Relaxed point defects in Li6TaSb17O48 (P1)

Each is one defect in a periodic cell, named by the atoms that it adds and removes. Nearby atoms may have rearranged, and its site needn't be the most stable one. Unless it was free, the lattice is the bulk crystal's, which may come from another functional.

One interstitial O atom (Li12O97Sb34Ta2, charge -1, atomic moments summing to 0.9 μB), loosely relaxed in r2SCAN:
145
Lattice="4.4961 0.0017 10.2223 11.2711 -0.0053 -0.0097 -0.0067 14.183 0.0052" pbc="T T T"
Sb 2.859 2.291 0.01
Sb 8.488 2.363 0.001
Li 11.271 4.742 -0.001
Li 5.657 9.451 0.002
Sb 2.828 11.813 0.001
Li 5.65 14.166 0.002
O 3.97 0.901 0.824
O 9.612 0.962 0.807
O 1.25 1.542 0.835
O 6.897 1.566 0.829
O 3.961 5.681 0.801
O 9.619 5.714 0.82
O 1.26 6.283 0.83
O 6.897 6.269 0.838
O 3.971 10.425 0.813
O 9.616 10.431 0.8
O 1.248 11.006 0.83
O 6.894 10.998 0.838
O 2.773 3.357 1.78
O 8.411 3.382 1.784
O 5.53 3.81 1.815
O 11.179 3.813 1.791
O 2.767 8.106 1.78
O 8.394 8.106 1.753
O 5.543 8.543 1.811
O 11.178 8.54 1.799
O 2.756 12.822 1.791
O 8.395 12.831 1.771
O 5.543 13.254 1.813
O 11.166 13.261 1.794
Sb 9.68 0.077 2.533
Sb 4.033 4.821 2.546
Sb 9.686 4.825 2.536
Sb 4.043 9.539 2.541
Sb 9.664 9.531 2.518
Sb 4.055 0.059 2.559
Sb 12.352 2.448 2.564
Sb 6.715 2.454 2.575
Sb 6.725 7.176 2.569
Sb 12.35 7.173 2.563
Sb 6.717 11.891 2.577
Sb 12.332 11.892 2.559
O 2.359 1.002 3.329
O 7.99 1.009 3.32
O 5.222 1.439 3.309
O 10.858 1.438 3.299
O 2.353 5.741 3.341
O 8.003 5.738 3.334
O 5.217 6.181 3.3
O 10.861 6.177 3.309
O 2.348 10.474 3.329
O 7.986 10.466 3.337
O 5.208 10.903 3.31
O 10.837 10.894 3.294
O 9.485 8.631 4.248
O 6.802 3.329 4.3
O 12.42 3.321 4.291
O 3.868 3.919 4.285
O 9.531 3.918 4.278
O 6.775 8.053 4.301
O 12.403 8.064 4.29
O 3.848 8.644 4.279
O 6.761 12.783 4.301
O 12.395 12.774 4.288
O 3.848 13.344 4.293
O 9.477 13.352 4.266
Li 10.755 2.329 5.117
Li 5.094 2.352 5.112
Sb 7.957 4.713 5.129
Li 5.098 7.065 5.113
Li 10.701 7.132 5.091
Sb 7.924 9.422 5.131
Sb 2.266 9.454 5.109
Li 5.101 11.785 5.122
Li 10.711 11.804 5.1
Sb 2.262 14.16 5.112
Sb 7.9 14.166 5.108
Sb 2.286 4.701 5.153
O 6.321 0.795 5.931
O 11.963 0.777 5.928
O 9.052 1.343 5.907
O 3.41 1.356 5.908
O 6.372 5.477 5.946
O 3.426 6.112 5.935
O 9.044 6.179 5.889
O 6.333 10.251 5.94
O 11.976 10.29 5.928
O 3.417 10.824 5.927
O 9.043 10.835 5.924
O 11.982 5.503 5.956
O 10.427 8.205 6.799
O 10.683 3.153 6.934
O 4.931 3.285 6.948
O 7.857 3.661 6.872
O 13.457 3.677 6.88
O 4.944 8.011 6.905
O 7.795 8.414 6.903
O 13.411 8.405 6.872
O 4.953 12.72 6.909
O 10.585 12.719 6.896
O 7.804 13.137 6.884
O 13.454 13.138 6.883
Sb 3.414 2.265 7.627
Sb 9.113 2.251 7.631
Ta 6.078 4.638 7.691
Ta 11.618 4.712 7.721
Sb 3.453 7.024 7.66
Sb 9.144 6.968 7.686
Sb 6.139 9.352 7.681
Sb 11.729 9.379 7.657
Sb 3.464 11.716 7.655
Sb 9.093 11.728 7.651
Sb 6.116 14.087 7.679
Sb 11.757 14.072 7.676
O 9.683 5.025 8.198
O 4.627 0.916 8.395
O 10.257 0.855 8.405
O 7.416 1.295 8.435
O 13.038 1.315 8.447
O 4.686 5.677 8.399
O 7.359 6.152 8.431
O 11.032 6.457 8.433
O 4.646 10.365 8.417
O 7.412 10.792 8.444
O 13.046 10.801 8.415
O 13.264 5.948 8.482
O 10.292 10.419 8.453
O 6.327 3.703 9.346
O 8.976 3.011 9.448
O 14.581 3.131 9.386
O 11.905 3.765 9.38
O 8.932 7.907 9.413
O 14.554 7.932 9.386
O 6.191 8.505 9.429
O 11.898 8.582 9.428
O 8.898 12.628 9.391
O 14.547 12.615 9.382
O 6.178 13.2 9.411
O 11.824 13.19 9.407
Li 10.067 4.639 10.216
Sb 7.334 7.098 10.203
Sb 12.956 7.069 10.166
Li 4.498 9.427 10.208
Sb 12.962 11.801 10.206
Li 4.495 14.182 10.214

One interstitial Ta atom (Li12O96Sb34Ta3, charge +5), loosely relaxed in r2SCAN:
145
Lattice="4.4961 0.0017 10.2223 11.2711 -0.0053 -0.0097 -0.0067 14.183 0.0052" pbc="T T T"
Li 5.65 0.056 -0.001
Sb 8.57 2.341 0.033
Li 5.873 3.414 0.039
Ta 5.666 7.233 0.009
Li 11.257 9.556 0.001
Sb 8.504 11.829 0.03
Sb 8.766 7.063 0.086
O 9.621 0.936 0.834
O 3.991 0.987 0.81
O 6.851 1.696 0.767
O 4.118 6.024 0.763
O 3.928 10.442 0.778
O 9.618 10.409 0.835
O 1.256 1.54 0.855
O 9.718 5.63 0.881
O 1.203 6.175 0.867
O 7.028 6.176 0.919
O 1.206 10.972 0.853
O 6.966 10.967 0.886
O 2.767 3.474 1.702
O 2.663 8.144 1.684
O 5.519 8.285 1.671
O 2.709 12.848 1.733
O 8.418 3.388 1.804
O 11.191 3.737 1.779
O 5.551 3.824 1.814
O 8.377 8.077 1.794
O 11.08 8.419 1.773
O 8.382 12.863 1.782
O 5.489 13.194 1.755
O 11.127 13.219 1.771
Sb 4.029 0.058 2.517
Sb 4.059 4.821 2.529
Sb 3.976 9.556 2.486
Sb 9.708 0.069 2.568
Sb 6.72 2.418 2.599
Sb 12.381 2.426 2.587
Sb 9.764 4.707 2.618
Sb 12.33 7.15 2.598
Sb 9.715 9.565 2.572
Sb 6.724 11.928 2.586
Sb 12.333 11.923 2.566
Sb 6.875 7.098 2.799
O 5.282 10.767 3.24
O 2.382 1.045 3.332
O 7.993 1.009 3.307
O 5.23 1.397 3.286
O 10.892 1.415 3.327
O 2.418 5.794 3.32
O 5.28 6.147 3.315
O 2.356 10.511 3.321
O 8.021 10.518 3.32
O 8.087 5.691 3.413
O 10.902 6.09 3.378
O 10.901 10.86 3.351
O 3.774 8.599 4.181
O 3.794 13.328 4.243
O 6.732 3.305 4.308
O 12.39 3.374 4.287
O 9.512 3.795 4.323
O 3.86 3.914 4.254
O 12.338 8.093 4.285
O 6.66 8.178 4.323
O 9.382 8.597 4.256
O 6.706 12.796 4.302
O 12.344 12.824 4.28
O 9.441 13.342 4.286
Li 5.027 2.294 5.075
Li 10.744 2.273 5.114
Sb 2.295 4.703 5.134
Li 4.978 7.133 5.078
Li 10.789 7.068 5.13
Sb 13.495 9.466 5.075
Sb 7.869 9.557 5.071
Li 5.013 11.837 5.066
Li 10.722 11.862 5.112
Sb 7.867 14.179 5.095
Sb 13.505 14.167 5.095
Sb 7.931 4.568 5.165
O 6.311 0.833 5.923
O 3.389 1.355 5.901
O 9.049 1.364 5.889
O 9.144 5.957 5.927
O 3.425 6.098 5.937
O 11.925 10.29 5.93
O 6.292 10.358 5.897
O 3.396 10.781 5.926
O 9.06 10.832 5.905
O 11.962 0.827 5.974
O 6.43 5.521 5.957
O 12.024 5.549 6.005
O 4.85 8.088 6.836
O 7.689 8.454 6.806
O 4.812 3.334 6.886
O 7.757 3.622 6.904
O 13.385 3.694 6.903
O 10.47 8.054 6.916
O 13.329 8.403 6.877
O 4.872 12.745 6.861
O 10.528 12.756 6.906
O 13.381 13.109 6.866
O 7.753 13.152 6.87
O 10.441 3.443 7.056
Sb 8.891 7.047 7.443
Sb 3.366 2.235 7.624
Sb 9.004 2.204 7.621
Ta 5.96 4.611 7.639
Sb 3.397 7.063 7.618
Sb 6.007 9.455 7.603
Sb 3.395 11.74 7.623
Sb 9.02 11.76 7.592
Sb 6.043 14.087 7.639
Ta 11.682 4.686 7.707
Sb 11.688 9.414 7.654
Sb 11.731 14.073 7.695
O 4.618 0.953 8.397
O 10.274 0.952 8.417
O 7.38 1.264 8.445
O 4.649 5.757 8.4
O 7.396 6.121 8.435
O 4.587 10.438 8.434
O 10.218 10.401 8.423
O 7.351 10.782 8.403
O 13.041 1.288 8.486
O 13.091 6.114 8.538
O 13.008 10.708 8.495
O 10.263 5.971 8.594
O 8.846 3.131 9.349
O 6.229 3.712 9.3
O 11.985 3.738 9.328
O 14.584 8.042 9.35
O 8.725 8.061 9.285
O 6.055 8.526 9.329
O 14.601 3.141 9.368
O 8.87 12.547 9.4
O 14.511 12.634 9.351
O 11.759 13.131 9.409
O 6.11 13.201 9.371
O 11.681 8.243 9.456
Sb 7.051 7.122 10.135
Li 9.972 11.139 10.148
Li 4.492 0.01 10.208
Sb 7.293 2.313 10.2
Li 4.516 4.589 10.216
Sb 7.202 11.82 10.178

One interstitial Ta atom (Li12O96Sb34Ta3, charge +4, atomic moments summing to 0.9 μB), loosely relaxed in r2SCAN:
145
Lattice="4.4961 0.0017 10.2223 11.2711 -0.0053 -0.0097 -0.0067 14.183 0.0052" pbc="T T T"
Li 5.65 0.053 -0.001
Sb 8.57 2.344 0.033
Li 5.873 3.402 0.044
Ta 5.676 7.216 0.006
Li 11.257 9.552 -0.002
Sb 8.507 11.832 0.028
Sb 8.775 7.068 0.086
O 9.624 0.939 0.834
O 3.992 0.988 0.812
O 6.853 1.685 0.766
O 4.119 6.008 0.765
O 9.625 10.426 0.835
O 3.921 10.452 0.779
O 1.202 10.979 0.848
O 1.257 1.529 0.856
O 9.721 5.618 0.883
O 1.201 6.172 0.868
O 7.031 6.18 0.93
O 6.965 10.975 0.882
O 2.765 3.464 1.702
O 2.659 8.139 1.689
O 5.505 8.292 1.664
O 2.704 12.856 1.735
O 8.417 3.378 1.803
O 11.19 3.727 1.781
O 5.55 3.81 1.817
O 8.391 8.092 1.8
O 11.087 8.425 1.772
O 8.377 12.872 1.781
O 5.488 13.194 1.755
O 11.126 13.216 1.771
Sb 4.028 0.055 2.518
Sb 4.062 4.822 2.531
Sb 3.983 9.539 2.478
Sb 9.707 0.065 2.567
Sb 6.72 2.417 2.6
Sb 12.382 2.425 2.586
Sb 9.764 4.707 2.621
Sb 12.325 7.147 2.599
Sb 9.707 9.556 2.569
Sb 6.722 11.924 2.587
Sb 12.333 11.914 2.566
Sb 6.871 7.106 2.825
O 5.276 10.773 3.237
O 2.385 1.046 3.333
O 7.997 1.009 3.309
O 5.234 1.386 3.288
O 10.898 1.404 3.327
O 2.408 5.782 3.324
O 5.265 6.141 3.334
O 2.359 10.512 3.318
O 8.017 10.529 3.323
O 10.896 10.861 3.349
O 8.09 5.669 3.421
O 10.898 6.088 3.384
O 3.85 3.893 4.25
O 3.775 8.604 4.186
O 3.792 13.326 4.244
O 6.733 3.293 4.313
O 12.387 3.364 4.288
O 9.516 3.77 4.319
O 12.336 8.096 4.285
O 9.38 8.61 4.269
O 6.702 12.806 4.299
O 12.341 12.829 4.277
O 9.441 13.34 4.286
O 6.647 8.191 4.357
Li 5.025 2.294 5.074
Li 10.745 2.271 5.113
Sb 2.294 4.698 5.129
Li 4.974 7.133 5.081
Li 10.782 7.071 5.129
Sb 13.495 9.468 5.074
Sb 7.861 9.567 5.078
Li 5.012 11.838 5.068
Li 10.723 11.86 5.113
Sb 7.868 14.179 5.096
Sb 13.504 14.168 5.095
Sb 7.939 4.562 5.16
O 6.313 0.838 5.924
O 3.392 1.349 5.905
O 9.054 1.357 5.894
O 9.145 5.95 5.915
O 3.428 6.089 5.931
O 11.93 10.303 5.931
O 6.29 10.385 5.909
O 3.396 10.791 5.925
O 9.055 10.85 5.903
O 11.963 0.834 5.974
O 6.43 5.508 5.954
O 12.023 5.542 6.003
O 4.856 8.088 6.831
O 7.687 8.473 6.811
O 4.817 3.33 6.883
O 7.759 3.613 6.901
O 13.385 3.689 6.902
O 10.473 8.055 6.903
O 13.335 8.408 6.869
O 4.867 12.757 6.861
O 10.524 12.77 6.903
O 13.378 13.114 6.863
O 7.75 13.158 6.871
O 10.446 3.441 7.057
Sb 8.889 7.048 7.436
Sb 3.368 2.243 7.623
Sb 9.008 2.209 7.622
Ta 5.965 4.616 7.64
Sb 3.399 7.063 7.608
Sb 6.007 9.456 7.603
Sb 3.394 11.741 7.623
Sb 9.021 11.765 7.595
Sb 6.043 14.092 7.64
Ta 11.682 4.699 7.712
Sb 11.683 9.41 7.653
Sb 11.732 14.078 7.695
O 4.621 0.96 8.399
O 10.276 0.957 8.42
O 7.386 1.262 8.446
O 4.648 5.747 8.394
O 7.386 6.107 8.428
O 4.588 10.446 8.436
O 10.216 10.414 8.416
O 7.35 10.796 8.406
O 13.045 1.287 8.486
O 13.101 6.108 8.524
O 13.01 10.721 8.493
O 10.269 5.962 8.586
O 6.224 3.701 9.298
O 11.982 3.733 9.328
O 14.6 8.037 9.333
O 8.725 8.052 9.274
O 6.059 8.531 9.329
O 14.509 12.652 9.346
O 8.847 3.13 9.352
O 14.602 3.142 9.37
O 11.679 8.249 9.445
O 8.873 12.557 9.404
O 11.76 13.137 9.408
O 6.112 13.206 9.371
Sb 7.055 7.118 10.129
Li 9.966 11.13 10.146
Li 4.492 0.009 10.208
Sb 7.292 2.314 10.201
Li 4.52 4.592 10.221
Sb 7.203 11.822 10.18

One interstitial Sb atom (Li12O96Sb35Ta2, charge +5), loosely relaxed in r2SCAN:
145
Lattice="4.4961 0.0017 10.2223 11.2711 -0.0053 -0.0097 -0.0067 14.183 0.0052" pbc="T T T"
Sb 8.588 2.341 0.04
Li 5.859 3.142 0.029
Sb 5.645 7.126 0.006
Li 11.258 9.567 0.003
Sb 8.498 11.838 0.029
Sb 8.752 7.091 0.082
O 4.106 6.003 0.744
O 9.65 0.949 0.842
O 4.002 1.011 0.809
O 6.888 1.655 0.791
O 3.899 10.418 0.78
O 9.615 10.419 0.838
O 1.256 1.543 0.855
O 9.712 5.657 0.882
O 1.209 6.182 0.86
O 7.043 6.172 0.921
O 1.201 10.985 0.851
O 6.956 10.988 0.881
O 2.762 3.48 1.698
O 2.669 8.135 1.689
O 5.544 8.277 1.66
O 2.715 12.854 1.735
O 8.418 3.4 1.799
O 11.184 3.742 1.774
O 5.547 3.793 1.775
O 8.394 8.091 1.806
O 11.092 8.428 1.779
O 8.378 12.877 1.781
O 5.488 13.212 1.766
O 11.131 13.222 1.778
Sb 4.029 0.074 2.519
Sb 4.075 4.794 2.534
Sb 3.976 9.543 2.488
Sb 9.711 0.07 2.573
Sb 6.731 2.419 2.606
Sb 12.374 2.433 2.584
Sb 9.761 4.725 2.609
Sb 12.335 7.147 2.598
Sb 9.716 9.567 2.573
Sb 6.719 11.938 2.583
Sb 12.338 11.924 2.569
Sb 6.872 7.127 2.79
O 5.281 10.765 3.229
O 8.004 1.019 3.322
O 2.382 1.056 3.332
O 5.234 1.406 3.294
O 10.893 1.419 3.335
O 2.431 5.788 3.314
O 5.295 6.127 3.298
O 2.357 10.505 3.322
O 8.018 10.528 3.316
O 8.086 5.714 3.406
O 10.913 6.087 3.381
O 10.903 10.864 3.355
O 3.779 8.595 4.186
O 3.794 13.338 4.243
O 6.72 3.334 4.297
O 12.385 3.382 4.283
O 9.501 3.808 4.315
O 3.859 3.901 4.26
O 12.348 8.083 4.289
O 6.655 8.188 4.327
O 9.382 8.612 4.267
O 6.706 12.798 4.304
O 12.348 12.826 4.284
O 9.442 13.338 4.287
Li 5.029 2.301 5.079
Li 10.744 2.295 5.116
Sb 2.292 4.708 5.127
Li 4.993 7.11 5.089
Li 10.784 7.062 5.141
Sb 13.495 9.465 5.076
Sb 7.865 9.573 5.07
Li 5.008 11.842 5.066
Li 10.725 11.864 5.117
Sb 7.87 14.177 5.101
Sb 13.505 14.174 5.096
Sb 7.925 4.593 5.155
O 6.316 0.837 5.925
O 3.396 1.353 5.906
O 9.056 1.361 5.892
O 9.136 5.977 5.925
O 3.43 6.091 5.938
O 11.925 10.284 5.934
O 6.285 10.37 5.894
O 3.395 10.781 5.928
O 9.053 10.852 5.903
O 11.966 0.843 5.976
O 6.42 5.537 5.951
O 12.028 5.547 6.013
O 4.847 8.091 6.839
O 7.692 8.477 6.814
O 4.807 3.345 6.88
O 7.749 3.632 6.888
O 13.38 3.688 6.901
O 10.479 8.041 6.922
O 13.328 8.396 6.878
O 4.867 12.752 6.866
O 10.522 12.777 6.912
O 13.374 13.113 6.865
O 7.754 13.157 6.88
O 10.436 3.456 7.041
Sb 8.885 7.061 7.446
Sb 3.371 2.239 7.625
Sb 8.997 2.22 7.612
Ta 5.958 4.621 7.635
Sb 3.394 7.06 7.619
Sb 5.998 9.467 7.598
Sb 3.386 11.745 7.621
Sb 9.025 11.765 7.599
Sb 6.044 14.092 7.64
Ta 11.697 4.669 7.713
Sb 11.691 9.4 7.657
Sb 11.731 14.093 7.698
O 4.628 0.965 8.403
O 10.283 0.989 8.43
O 7.383 1.27 8.442
O 4.647 5.761 8.404
O 7.378 6.14 8.423
O 4.582 10.45 8.435
O 10.214 10.386 8.398
O 7.348 10.794 8.403
O 13.058 1.285 8.493
O 13.093 6.102 8.543
O 13.002 10.706 8.5
O 10.232 5.95 8.589
O 8.826 3.159 9.332
O 6.218 3.716 9.292
O 11.961 3.702 9.329
O 8.744 8.066 9.305
O 14.579 8.053 9.341
O 6.063 8.55 9.33
O 14.506 12.641 9.35
O 14.6 3.158 9.364
O 8.897 12.519 9.423
O 11.763 13.147 9.405
O 6.126 13.213 9.375
O 11.677 8.228 9.48
Sb 7.049 7.138 10.127
Li 9.952 10.964 10.142
Li 4.497 0.006 10.213
Sb 7.286 2.323 10.194
Li 4.513 4.611 10.213
Sb 7.207 11.823 10.184
Li 10.122 14.156 10.212

One interstitial Sb atom (Li12O96Sb35Ta2, charge +3), loosely relaxed in r2SCAN:
145
Lattice="4.4961 0.0017 10.2223 11.2711 -0.0053 -0.0097 -0.0067 14.183 0.0052" pbc="T T T"
Li 0.061 0.017 0.029
Sb 2.878 2.334 0.017
Sb 8.512 2.273 0.018
Li 5.603 4.686 0.01
Sb 8.516 7.112 0.008
Li 0.036 9.486 0.009
Li 5.655 9.533 0.021
Sb 2.814 11.82 0.003
Sb 8.483 11.875 0.024
O 9.646 0.925 0.822
O 4 0.962 0.825
O 6.891 1.516 0.809
O 1.271 1.564 0.836
O 3.999 5.717 0.808
O 9.618 5.68 0.807
O 1.271 6.249 0.766
O 6.886 6.296 0.768
O 3.963 10.44 0.815
O 9.608 10.432 0.773
O 6.91 11.035 0.841
O 1.251 11.005 0.862
O 8.403 3.311 1.787
O 2.776 3.384 1.78
O 5.566 3.827 1.812
O 11.217 3.838 1.814
O 2.768 8.112 1.775
O 11.165 8.534 1.818
O 5.516 8.59 1.795
O 2.753 12.839 1.788
O 8.41 12.844 1.809
O 5.523 13.282 1.803
O 11.184 13.285 1.826
O 8.433 8.048 1.86
Sb 4.024 0.068 2.547
Sb 6.674 2.391 2.547
Sb 9.64 4.718 2.489
Sb 4.035 4.8 2.522
Sb 1.116 7.16 2.463
Sb 6.605 7.172 2.486
Sb 9.679 9.605 2.504
Sb 9.698 0.085 2.571
Sb 12.363 2.435 2.573
Sb 4.029 9.597 2.551
Sb 6.693 11.946 2.567
Sb 12.346 11.925 2.577
O 2.342 1.005 3.335
O 7.981 0.994 3.315
O 5.19 1.428 3.315
O 10.839 1.485 3.311
O 2.333 5.711 3.328
O 7.946 5.668 3.297
O 5.168 6.199 3.313
O 10.8 6.217 3.265
O 7.983 10.49 3.315
O 5.229 10.917 3.326
O 10.853 10.915 3.312
O 2.353 10.495 3.356
Li 8.683 7.144 4.064
O 12.544 8.06 4.223
O 6.772 3.235 4.297
O 12.443 3.322 4.311
O 3.939 3.903 4.268
O 9.547 3.962 4.308
O 6.966 7.978 4.261
O 3.894 8.69 4.295
O 9.531 8.753 4.33
O 6.778 12.775 4.32
O 12.403 12.765 4.326
O 3.839 13.361 4.291
O 9.494 13.38 4.308
Sb 7.903 0.002 5.109
Li 5.094 2.262 5.117
Li 10.756 2.283 5.132
Sb 2.376 4.635 5.138
Sb 7.876 4.584 5.115
Li 5.103 7.028 5.147
Sb 7.839 9.578 5.11
Li 5.074 11.892 5.109
Li 10.693 11.859 5.101
Sb 2.259 14.17 5.125
Sb 2.354 9.541 5.153
Sb 11.004 7.116 5.269
O 11.955 0.79 5.942
O 3.391 1.39 5.907
O 9.038 1.403 5.892
O 6.366 5.471 5.946
O 12.034 5.477 5.946
O 3.399 6.114 5.934
O 8.995 6.19 5.874
O 11.935 10.172 5.928
O 6.235 10.264 5.937
O 9.018 10.877 5.937
O 6.331 0.814 5.953
O 3.425 10.905 5.978
O 4.921 3.27 6.931
O 7.873 3.701 6.908
O 13.476 3.699 6.912
O 4.936 8.007 6.929
O 13.414 8.406 6.869
O 7.793 8.467 6.872
O 4.991 12.747 6.914
O 10.62 12.69 6.92
O 7.835 13.179 6.904
O 13.473 13.172 6.912
O 10.623 3.245 6.97
O 10.578 8.036 7.109
Sb 9.079 2.233 7.643
Sb 3.437 2.225 7.654
Ta 6.029 4.612 7.693
Sb 3.43 7.021 7.669
Sb 8.972 7.031 7.707
Sb 6.099 9.383 7.703
Sb 3.508 11.803 7.705
Sb 9.094 11.757 7.673
Sb 6.148 14.101 7.697
Sb 11.757 14.072 7.68
Ta 11.718 4.563 7.784
Sb 11.822 9.47 7.776
O 10.245 5.635 8.287
O 4.649 0.91 8.417
O 10.263 0.883 8.397
O 13.036 1.318 8.443
O 4.613 5.636 8.391
O 10.265 10.389 8.441
O 7.402 10.802 8.437
O 13.079 10.863 8.449
O 7.427 1.318 8.46
O 7.39 6.102 8.457
O 13.032 6.112 8.45
O 4.628 10.393 8.453
O 6.295 3.709 9.342
O 8.958 3.136 9.394
O 14.565 3.12 9.397
O 11.914 3.714 9.431
O 8.939 7.93 9.424
O 14.59 7.92 9.4
O 6.204 8.495 9.423
O 8.898 12.633 9.411
O 14.569 12.675 9.43
O 6.177 13.206 9.421
O 11.827 13.227 9.426
O 11.891 8.553 9.479
Li 4.49 4.677 10.21
Sb 7.357 7.115 10.22
Li 10.13 14.171 10.217

One interstitial Sb atom (Li12O96Sb35Ta2, charge +4, atomic moments summing to 0.9 μB), loosely relaxed in r2SCAN:
145
Lattice="4.4961 0.0017 10.2223 11.2711 -0.0053 -0.0097 -0.0067 14.183 0.0052" pbc="T T T"
Li 0.06 0.023 0.028
Sb 2.876 2.332 0.015
Sb 8.505 2.265 0.009
Li 5.6 4.681 0.008
Sb 2.869 7.116 -0.001
Sb 8.517 7.112 0.006
Li 0.04 9.488 0.015
Li 5.653 9.538 0.017
Sb 2.813 11.822 0.004
Sb 8.493 11.876 0.036
O 3.987 0.95 0.82
O 9.64 0.922 0.816
O 6.885 1.508 0.797
O 1.258 1.588 0.834
O 4.011 5.729 0.812
O 9.641 5.709 0.837
O 1.278 6.245 0.772
O 6.893 6.288 0.763
O 3.96 10.442 0.821
O 9.614 10.422 0.778
O 1.248 11.004 0.864
O 6.922 11.019 0.852
O 8.4 3.303 1.78
O 2.777 3.391 1.778
O 5.571 3.824 1.806
O 11.231 3.88 1.837
O 2.76 8.114 1.785
O 11.175 8.518 1.825
O 5.497 8.582 1.781
O 2.749 12.83 1.795
O 8.414 12.834 1.821
O 5.52 13.271 1.813
O 11.179 13.283 1.83
O 8.429 8.048 1.865
Sb 4.016 0.062 2.546
Sb 6.665 2.373 2.536
Sb 9.621 4.705 2.489
Sb 4.043 4.794 2.518
Sb 1.123 7.154 2.47
Sb 6.587 7.172 2.47
Sb 9.689 9.589 2.504
Sb 9.697 0.09 2.572
Sb 12.364 2.446 2.579
Sb 4.021 9.597 2.552
Sb 6.695 11.938 2.57
Sb 12.337 11.922 2.58
O 2.333 1.008 3.337
O 7.973 0.987 3.312
O 5.175 1.429 3.306
O 10.829 1.505 3.301
O 7.935 5.648 3.295
O 2.328 5.73 3.326
O 5.168 6.196 3.316
O 10.783 6.243 3.341
O 8.017 10.448 3.334
O 5.244 10.89 3.339
O 10.851 10.893 3.325
O 2.334 10.473 3.361
Li 8.588 7.134 4.078
O 6.754 3.217 4.29
O 12.431 3.344 4.318
O 3.921 3.92 4.269
O 9.551 3.951 4.31
O 6.945 7.991 4.255
O 12.457 8.025 4.295
O 3.847 8.66 4.286
O 6.793 12.75 4.326
O 12.403 12.758 4.328
O 3.836 13.364 4.295
O 9.503 13.388 4.311
O 9.583 8.653 4.365
Li 5.081 2.259 5.111
Li 10.765 2.273 5.138
Sb 7.871 4.545 5.096
Sb 2.357 4.672 5.127
Li 5.116 7.044 5.147
Sb 7.841 9.567 5.126
Li 5.08 11.894 5.114
Li 10.699 11.868 5.104
Sb 2.256 14.17 5.127
Sb 7.901 14.179 5.117
Sb 10.924 7.11 5.22
Sb 2.355 9.554 5.169
O 9.09 6.238 5.823
O 6.333 0.811 5.948
O 11.948 0.781 5.942
O 3.379 1.408 5.904
O 9.038 1.408 5.892
O 6.428 5.503 5.946
O 11.985 5.575 5.914
O 3.396 6.124 5.937
O 11.943 10.196 5.93
O 6.243 10.26 5.948
O 9.032 10.859 5.93
O 3.44 10.909 5.98
O 4.912 3.3 6.922
O 7.891 3.713 6.903
O 13.446 3.743 6.896
O 4.946 8.007 6.928
O 13.431 8.426 6.881
O 7.806 8.453 6.872
O 10.625 12.673 6.931
O 4.993 12.753 6.918
O 7.839 13.172 6.904
O 13.475 13.171 6.915
O 10.626 3.26 6.97
O 10.623 8.011 6.988
Sb 3.437 2.238 7.648
Sb 9.088 2.23 7.644
Ta 6.04 4.621 7.694
Sb 3.439 7.028 7.673
Sb 8.993 7.042 7.708
Sb 6.096 9.387 7.713
Sb 9.093 11.745 7.672
Sb 3.515 11.809 7.709
Sb 6.15 14.105 7.697
Sb 11.758 14.064 7.682
Ta 11.727 4.565 7.79
Sb 11.844 9.479 7.766
O 10.259 5.66 8.278
O 4.654 0.928 8.412
O 10.271 0.883 8.399
O 13.034 1.328 8.432
O 4.634 5.654 8.394
O 10.249 10.337 8.411
O 7.404 10.794 8.44
O 7.429 1.323 8.455
O 7.414 6.106 8.452
O 13.051 6.105 8.454
O 4.626 10.392 8.459
O 13.084 10.864 8.459
O 6.302 3.716 9.332
O 8.958 3.136 9.393
O 14.549 3.138 9.387
O 11.901 3.722 9.431
O 8.951 7.943 9.417
O 14.587 7.93 9.405
O 6.207 8.49 9.429
O 11.863 8.516 9.441
O 8.908 12.615 9.412
O 14.575 12.675 9.436
O 6.183 13.212 9.424
O 11.834 13.223 9.432
Li 4.499 4.685 10.217
Li 10.127 14.157 10.216
